Relaxed structures: amorphous Si73B27 oxynitride with 42% N

A learned potential made each cell by melting and quenching, and DFT then relaxed it at 0 K.

A cell of the glass, with its volume free (B11N25O35Si28), relaxed in r2SCAN+rVV10:
99
Lattice="10.8317 0 0 0 10.8317 0 0 0 10.8317" pbc="T T T"
Si 4.594 2.552 0.031
O 2.602 6.074 0.069
N 7.442 0.126 0.274
B 2.894 7.364 0.346
N 1.27 2.681 0.391
Si 3.103 9.693 0.473
N 1.614 10.614 0.566
Si 5.522 7.282 0.693
O 8.907 2.508 0.801
N 6.055 2.983 0.752
Si 3.547 5.078 0.919
Si 0.137 9.911 0.991
N 3.706 1.576 1.125
O 9.894 0.231 1.227
Si 8.467 0.972 1.217
Si 1.943 1.362 1.16
N 2.198 8.15 1.233
O 4.885 5.944 1.371
O 6.527 7.997 1.745
B 6.376 3.578 1.841
B 4.516 0.674 1.922
N 4.086 10.134 1.9
O 2.916 4.661 2.362
O 0.238 9.162 2.491
O 1.332 1.147 2.684
O 7.851 1.102 2.705
Si 1.477 8.179 2.728
N 5.455 1.01 3.017
O 6.691 4.178 2.955
Si 6.81 8.11 3.351
B 6.801 0.761 3.488
Si 4.186 9.665 3.544
O 2.893 8.557 3.707
O 8.172 8.903 3.741
O 3.424 2.523 3.783
Si 3.241 4.113 3.847
O 6.84 6.605 3.915
O 9.825 0.254 4.006
Si 0.395 1.098 3.993
O 1.109 7.181 4.015
O 5.472 8.789 3.971
O 0.101 2.681 4.298
Si 6.317 5.133 4.26
Si 4.514 1.509 4.363
N 4.64 4.817 4.666
Si 8.65 10.198 4.687
N 7.125 0.196 4.834
N 3.832 10.818 4.772
N 2.153 4.386 5.149
Si 2.247 7.666 5.123
N 1.209 0.482 5.336
Si 0.597 3.693 5.464
N 5.528 2.1 5.588
O 10.143 4.717 5.618
N 7.137 4.597 5.657
Si 2.614 10.553 5.97
Si 3.518 4.998 6.123
O 9.229 9.675 6.123
N 3.072 6.641 6.188
Si 6.235 0.649 6.276
N 2.451 8.884 6.286
Si 5.854 3.616 6.36
Si 8.734 4.404 6.396
O 8.766 2.815 6.756
Si 0.918 1.187 6.878
O 0.781 2.805 6.856
B 3.383 7.884 6.991
O 4.946 0.097 7.197
B 10.01 10.005 7.201
N 4.38 4.043 7.264
O 2.398 0.612 7.392
O 7.409 0.72 7.422
O 10.429 0.468 7.499
O 8.88 5.181 7.822
Si 7.832 2.195 7.932
N 6.426 3.142 7.922
N 4.321 8.024 7.928
O 10.437 9.011 8.039
B 5.036 3.055 8.288
Si 4.615 0.251 8.835
N 4.631 1.964 9.223
O 8.555 2.194 9.346
Si 9.537 5.39 9.295
O 10.597 6.629 9.251
O 8.385 8.052 9.284
Si 10.017 8.166 9.331
Si 5.128 8.31 9.265
N 5.848 9.896 9.346
B 7.642 7.031 9.825
O 3.469 10.437 9.808
N 6.247 7.198 10.008
N 10.117 3.967 10.056
O 8.265 5.863 10.217
B 6.752 10.358 10.232
B 9.117 2.885 10.358
B 0.418 3.427 10.646
O 3.81 3.96 10.664
O 10.46 8.832 10.722
N 4.119 8.151 10.783

A cell of the glass, with its volume free (B10N26O36Si30), relaxed in r2SCAN+rVV10:
102
Lattice="10.801 0 0 0 10.801 0 0 0 10.801" pbc="T T T"
O 10.528 1.949 0.411
Si 10.24 0.343 0.487
O 4.713 7.1 0.481
Si 0.646 3.246 0.608
O 2.288 3.074 0.689
Si 5.441 8.493 0.746
N 4.905 4.419 0.769
O 8.657 0.052 0.852
N 7.097 8.516 1.214
O 0.63 10.469 1.328
Si 3.536 3.629 1.631
Si 6.398 4.492 1.592
B 7.723 7.356 1.792
Si 7.541 10.177 1.815
O 0.118 4.054 1.934
N 7.233 5.948 1.86
O 4.608 9.122 1.966
N 6.102 0.295 2.149
N 6.878 3.151 2.331
N 4.154 2.295 2.5
O 2.826 4.821 2.455
B 4.91 10.337 2.496
O 8.9 7.464 2.595
O 1.957 1.148 2.825
Si 5.863 1.924 2.823
O 10.107 0.964 2.921
B 3.296 1.187 2.893
N 2.188 7.129 2.939
Si 0.703 0.041 2.998
B 3.011 6.023 3.092
B 1.285 8.024 3.062
B 7.827 5.701 3.228
O 3.939 0.041 3.318
N 0.342 9.004 3.286
N 8.213 9.826 3.308
Si 10.36 4.304 3.438
O 8.909 4.959 3.411
Si 9.469 8.683 3.577
O 4.155 6.015 3.938
O 7.072 6.196 4.28
Si 10.035 1.399 4.494
O 5.965 1.682 4.467
N 10.29 3.034 4.584
O 0.42 5.215 4.556
N 0.56 0.44 4.902
Si 8.094 10.221 4.944
O 8.606 0.944 5.137
Si 4.259 6.763 5.348
N 9.203 8.916 5.29
N 4.576 8.479 5.374
O 6.684 3.937 5.456
O 2.517 9.687 5.581
Si 0.317 4.011 5.708
Si 6.798 5.5 5.718
B 3.128 8.532 5.673
Si 5.924 2.568 5.803
O 6.717 10.121 5.798
O 1.819 3.49 6.022
N 2.674 7.154 6.017
O 4.364 2.773 6.218
Si 1.393 10.68 6.212
N 5.363 6.068 6.445
Si 5.569 9.244 6.471
O 7.948 5.928 6.733
Si 9.984 8.654 6.762
Si 2.886 2.647 6.851
O 10.285 7.065 6.878
N 2.43 1.004 7.13
O 6.691 2.05 7.148
N 10.222 4.304 7.132
N 0.51 9.636 7.278
Si 9.409 5.815 7.363
B 2.666 6.783 7.403
O 9.227 0.921 7.616
O 4.817 10.356 7.695
N 6.161 8.371 7.866
O 8.892 8.987 7.942
Si 5.319 6.863 7.987
N 1.622 5.973 8.107
Si 7.87 1.669 8.161
O 3.717 7.2 8.2
Si 3.373 0.29 8.4
N 2.976 3.469 8.437
Si 9.038 10.432 8.648
Si 9.844 3.994 8.827
B 1.051 6.966 8.892
Si 6.085 9.825 8.874
N 7.374 0.146 8.979
O 8.572 2.933 8.989
O 9.21 5.528 8.97
Si 0.837 9.538 9.014
O 2.408 10.034 9.14
B 3.616 2.514 9.19
Si 1.966 4.666 9.18
O 5.55 5.822 9.233
N 4.142 1.359 9.444
N 0.718 7.981 9.586
N 10.364 10.486 9.709
N 0.484 4.008 9.83
O 5.331 9.457 10.232
O 2.944 5.397 10.26
Si 4.509 5.709 10.518

A cell of the glass, with its volume free (B11N25O35Si28), relaxed in r2SCAN+rVV10:
99
Lattice="10.7269 0 0 0 10.7269 0 0 0 10.7269" pbc="T T T"
O 7.919 4.164 0.107
Si 7.503 5.741 0.343
O 1.688 0.171 0.449
Si 0.89 5.603 0.445
Si 8.724 0.907 0.699
O 7.186 1.413 0.759
B 8.891 3.696 0.921
N 9.582 2.397 0.959
Si 2.826 3.518 1.121
N 1.216 4.005 1.092
Si 5.702 1.694 1.165
O 3.654 4.807 1.623
N 6.278 5.738 1.559
N 8.37 6.771 1.574
B 1.587 10.223 1.647
N 0.626 6.757 1.698
O 2.233 9.01 1.823
N 9.529 4.535 1.925
O 5.559 3.115 1.98
Si 10.677 3.285 2.002
O 8.957 0.069 2.063
N 4.935 0.439 2.12
O 3.015 2.275 2.206
Si 5.136 4.705 2.232
Si 9.825 6.164 2.349
B 7.255 6.363 2.429
B 5.452 9.972 2.583
O 0.95 0.081 2.714
Si 1.701 7.727 2.688
N 5.892 8.86 3.069
Si 3.82 1.235 3.202
O 2.969 6.976 3.37
Si 8.476 0.213 3.575
O 0.195 3.194 3.61
O 7.134 1.166 3.673
O 4.904 5.318 3.706
N 7.299 6.487 3.894
N 10.283 6.011 4.037
N 0.912 8.492 4.036
Si 7.068 8.263 4.098
N 8.442 9.337 4.138
N 2.971 0.133 4.231
Si 1.376 10.172 4.205
O 9.484 1.041 4.536
O 6.5 3.747 4.459
Si 3.791 6.14 4.502
N 4.722 1.637 4.675
Si 10.301 4.349 4.662
Si 6.384 2.141 4.772
Si 7.361 5.07 5
Si 0.163 7.308 5.046
O 2.84 4.966 5.126
B 3.861 0.608 5.294
N 8.776 4.117 5.363
O 0.706 10.65 5.618
B 1.671 5.274 5.719
Si 8.595 9.019 5.828
N 0.698 4.254 5.941
O 1.34 6.596 5.933
N 4.472 6.92 5.876
N 6.975 8.437 5.852
Si 10.048 0.681 6.016
O 9.755 7.903 6.03
O 7.249 1.965 6.166
Si 6.063 7.204 6.505
O 3.802 0.179 6.585
Si 8.487 2.948 6.633
N 6.963 5.736 6.561
O 9.031 10.315 6.701
N 10.018 2.145 6.932
O 1.923 1.923 6.954
Si 0.782 3.061 7.12
Si 3.982 6.773 7.54
Si 3.049 1.053 7.717
O 7.944 3.697 7.986
O 3.609 5.233 7.998
Si 7.776 5.313 8.033
O 9.292 5.892 8.022
O 2.761 7.712 7.972
N 5.466 7.47 8.108
O 4.135 2.073 8.342
O 1.258 3.913 8.451
O 0.223 7.354 8.691
O 2.387 0.164 8.89
B 10.167 6.276 8.975
Si 2.586 4.619 9.125
B 6.525 7.451 9.065
Si 1.749 7.515 9.201
N 7.117 6.179 9.45
O 7.158 8.654 9.452
B 4.129 2.402 9.671
B 8.003 9.588 9.81
N 2.117 6.027 10.042
O 1.808 8.878 10.028
B 1.976 10.222 10.002
N 8.808 10.54 10.146
N 3.292 3.434 10.176
O 10.253 5.626 10.198
O 4.876 1.658 10.516

A cell of the glass, with its volume free (B11N27O36Si30), relaxed in r2SCAN+rVV10:
104
Lattice="10.8854 0 0 0 10.8854 0 0 0 10.8854" pbc="T T T"
Si 8.747 5.094 0.073
O 7.571 9.461 0.117
O 10.277 4.676 0.161
O 1.812 3.883 0.548
N 8.485 6.733 0.53
Si 0.014 0.174 0.817
Si 3.273 3.111 0.918
O 7.895 4.11 1.012
O 1.357 10.169 1.201
N 4.93 2.172 1.308
O 3.931 4.576 1.391
B 5.791 7.511 1.398
O 5.052 9.793 1.467
Si 6.744 9.798 1.509
Si 3.823 8.693 1.574
O 9.609 10.303 1.555
N 10.595 1.589 1.812
N 7.262 0.512 1.941
O 2.462 2.024 1.903
N 4.539 7.213 1.988
Si 8.167 7.005 2.204
N 6.89 8.134 2.192
Si 9.007 0.79 2.32
B 7.517 4.288 2.303
Si 6.063 1.751 2.417
Si 3.856 5.743 2.453
B 1.797 10.097 2.535
Si 1.167 1.739 2.808
N 2.669 8.973 2.798
O 7.676 5.565 2.857
O 2.377 6.282 2.918
O 9.483 7.645 2.862
N 7.083 3.091 2.975
O 1.439 0.182 3.398
O 5.204 1.272 3.744
O 4.74 5.21 3.715
Si 2.258 7.629 3.826
N 8.865 1.197 4.005
O 1.244 2.66 4.137
O 0.757 7.85 4.304
Si 10.062 7.978 4.323
Si 7.875 2.64 4.4
O 7.165 9.993 4.65
O 9.739 9.526 4.746
B 5.216 2.08 4.838
O 8.707 3.94 4.917
Si 8.609 10.695 4.993
Si 4.223 4.603 5.102
N 4.048 2.888 5.207
Si 2.278 3.105 5.334
N 2.477 4.823 5.295
N 9.416 6.705 5.303
N 3.09 7.382 5.362
N 6.573 2.253 5.455
B 4.321 7.97 5.484
N 5.458 8.526 5.509
B 6.752 8.976 5.484
Si 9.438 5.004 5.882
B 8.349 7.11 6.123
O 5.128 5.379 6.229
Si 2.355 6.093 6.415
N 7.802 8.393 6.41
N 8.454 0.44 6.578
O 1.675 2.545 6.718
N 10.556 4.359 6.844
Si 7.074 1.498 6.873
O 8.065 5.864 6.893
O 1.269 7.01 7.22
O 5.684 0.782 7.417
B 9.599 0.302 7.506
Si 0.272 2.957 7.494
O 3.069 5.336 7.705
N 10.447 1.371 7.818
O 7.647 2.685 7.832
Si 4.674 5.424 7.802
Si 8.204 9.075 7.96
N 9.784 9.849 8.159
O 5.573 4.316 8.495
Si 8.466 6.206 8.48
O 10.002 6.629 8.503
O 4.783 6.829 8.572
O 7.218 10.176 8.602
Si 0.655 6.909 8.72
O 4.791 9.277 8.701
Si 5.681 10.627 8.673
Si 6.969 3.637 8.949
N 7.83 7.704 8.922
B 0.073 1.496 9.176
N 0.497 2.917 9.245
B 10.797 9.84 9.206
N 8.073 4.868 9.394
N 0.815 8.594 9.519
O 1.242 5.714 9.618
Si 4.675 7.981 9.679
N 0.106 0.234 9.983
O 5.208 0.486 9.998
O 6.552 2.643 10.113
O 3.715 2.736 10.203
Si 0.782 4.245 10.31
B 1.976 8.669 10.267
Si 5.131 1.999 10.571
Si 7.524 7.887 10.558
N 3.232 8.439 10.724
N 5.853 7.533 10.838

A cell of the glass, with its volume free (B11N25O35Si28), relaxed in r2SCAN+rVV10:
99
Lattice="10.5273 0 0 0 10.5273 0 0 0 10.5273" pbc="T T T"
O 9.294 3.078 0.03
N 0.475 1.421 0.142
Si 2.772 7.606 0.106
Si 5.389 9.518 0.159
Si 4.594 2.046 0.284
N 7.39 5.803 0.333
O 8.162 0.704 0.398
N 6.147 2.982 0.414
O 10.305 5.896 0.44
O 5.058 5.353 0.763
N 2.598 5.93 0.811
Si 9.453 1.602 0.852
O 3.537 3.141 0.929
N 4.767 0.422 1.017
O 6.229 8.413 1.014
O 1.907 8.541 1.098
Si 3.675 4.735 1.342
B 6.799 2.72 1.559
Si 6.787 6.939 1.559
O 8.372 7.278 1.925
O 9.437 1.56 2.434
O 9.701 9.196 2.382
B 8.626 8.41 2.617
O 7.291 2.566 2.68
Si 1.996 8.718 2.718
Si 4.334 10.45 2.651
O 3.609 8.996 2.79
O 3.936 4.61 2.923
N 5.847 6.896 3.01
O 3.328 1.102 3.091
B 1.973 0.983 3.344
N 1.323 10.231 3.276
N 1.473 7.353 3.515
O 5.658 10.022 3.491
O 1.255 2.105 3.625
O 7.74 8.776 3.583
Si 10.223 10.014 3.728
B 1.334 6.11 3.78
Si 6.163 8.476 3.792
Si 8.544 2.012 3.882
N 1.463 4.76 4.096
O 9.512 3.351 4.15
Si 3.178 4.452 4.326
Si 0.56 3.304 4.459
N 9.059 0.492 4.564
Si 5.485 6.173 4.578
O 3.334 2.97 4.917
O 6.357 4.815 4.854
O 7.338 2.3 5.017
N 10.036 8.968 5.058
N 3.926 5.681 5.236
N 5.836 7.734 5.295
B 8.833 9.835 5.392
N 3.761 0.287 5.795
Si 6.665 3.494 5.824
O 0.769 3.057 6.03
Si 3.789 1.949 6.1
O 9.151 6.401 6.212
Si 9.493 8.004 6.286
N 8.065 9.029 6.379
B 3.202 9.894 6.524
N 5.265 2.813 6.647
Si 6.618 8.218 6.728
Si 3.358 5.836 6.848
O 1.861 6.49 6.78
O 7.765 4.151 6.863
B 1.187 2.492 7.186
Si 8.246 5.617 7.339
N 2.528 1.994 7.372
N 2.823 8.898 7.42
O 3.35 4.419 7.647
N 6.905 6.696 7.614
O 5.559 9.092 7.623
N 10.457 8.291 7.665
N 4.442 6.706 7.835
Si 1.518 7.734 7.79
Si 4.674 3.525 8.088
B 5.72 6.053 8.093
O 0.235 2.437 8.194
Si 4.268 8.341 8.238
B 3.01 1.583 8.675
N 5.76 4.7 8.743
O 9.054 5.485 8.749
O 8.713 10.2 8.868
N 4.248 2.182 9.135
Si 9.807 9.017 9.07
N 1.759 7.062 9.343
O 2.395 0.657 9.471
Si 0.205 2.877 9.745
O 6.47 10.177 9.676
B 7.777 0.012 9.807
O 1.224 4.138 9.804
O 0.589 9.679 9.751
O 8.994 7.887 9.905
B 1.145 0.374 9.978
N 4.136 8.52 9.956
Si 8.928 6.28 10.197
Si 1.248 5.682 10.305
Si 6.215 4.677 10.37

A cell of the glass, with its volume free (B10N26O36Si30), relaxed in r2SCAN+rVV10:
102
Lattice="10.7999 0 0 0 10.7999 0 0 0 10.7999" pbc="T T T"
Si 10.437 5.65 0.048
Si 2.097 3.685 0.107
O 3.74 3.719 0.202
N 6.607 10.248 0.25
N 9.695 4.068 0.279
O 4.76 6.194 0.353
B 5.588 0.429 0.576
Si 5.298 3.272 0.602
O 8.049 2.333 0.705
Si 4.125 7.617 0.653
B 3.191 0.087 0.788
Si 9.698 2.346 0.814
Si 6.861 8.644 0.865
N 4.493 0.066 1.445
O 2.77 7.718 1.429
O 2.056 0.102 1.526
O 10.7 6.375 1.491
O 1.479 3.475 1.572
O 5.335 8.347 1.668
O 7.853 8.761 2.118
O 5.599 3.192 2.205
N 10.383 2.157 2.377
B 0.779 2.935 2.622
Si 4.769 9.685 2.66
B 2.715 7.75 2.947
Si 0.042 6.766 3.036
Si 2.323 10.602 3.127
O 8.621 0.156 3.331
N 3.317 9.221 3.343
O 1.376 7.592 3.37
O 3.569 6.667 3.452
Si 7.629 9.674 3.456
O 6.074 10.159 3.457
O 3.08 1.164 3.678
Si 9.46 1.515 3.677
O 9.65 7.64 3.682
O 0.867 10.363 3.73
Si 5.553 3.673 3.754
N 1.301 3.179 3.947
O 10.672 5.369 3.86
O 8.414 2.701 4.072
N 3.925 3.919 4.16
O 6.16 5.165 4.165
Si 2.829 2.609 4.377
Si 3.525 5.592 4.638
O 6.227 2.614 4.838
O 7.721 8.771 4.795
Si 0.76 4.519 4.868
N 10.354 1.264 5.129
B 7.568 2.564 5.162
Si 9.177 8.107 5.16
Si 0.289 10.551 5.217
O 2.067 5.386 5.358
B 5.907 5.433 5.515
O 10.01 9.447 5.571
N 4.658 6.098 5.918
O 2.871 2.253 5.973
N 10.752 3.909 6.232
Si 9.959 2.364 6.349
O 1.439 10.381 6.333
N 8.243 2.339 6.436
O 6.693 4.734 6.417
N 9.347 7.07 6.462
B 10.316 7.532 7.204
Si 3.147 2.919 7.381
B 0.635 3.457 7.409
O 4.28 4.117 7.409
Si 4.226 5.911 7.611
O 0.578 8.119 7.693
O 1.888 3.812 7.823
Si 5.978 4.176 7.771
Si 1.3 9.605 7.754
N 10.781 2.265 7.901
Si 7.791 2.134 8.062
N 6.126 2.517 8.072
O 2.861 9.381 8.116
O 3.64 1.791 8.407
N 2.888 6.367 8.432
N 5.668 5.672 8.6
N 8.135 0.602 8.715
N 5.43 10.537 8.695
N 0.364 10.545 8.811
O 8.287 3.435 8.938
Si 5.139 1.451 8.962
Si 3.946 9.767 9.229
Si 0.517 1.435 9.327
B 2.105 5.816 9.315
Si 7.077 10.227 9.383
Si 9.542 10.584 9.472
N 8.535 9.138 9.579
N 9.586 6.713 9.885
O 1.641 2.378 10.032
B 8.571 7.647 9.966
O 4.307 8.444 10.079
Si 6.108 5.975 10.244
O 3.113 10.767 10.226
N 1.365 5.176 10.283
N 10.137 1.106 10.516
N 5.458 1.707 10.639
Si 8.085 3.704 10.559
N 7.143 7.349 10.569
N 6.538 4.392 10.792
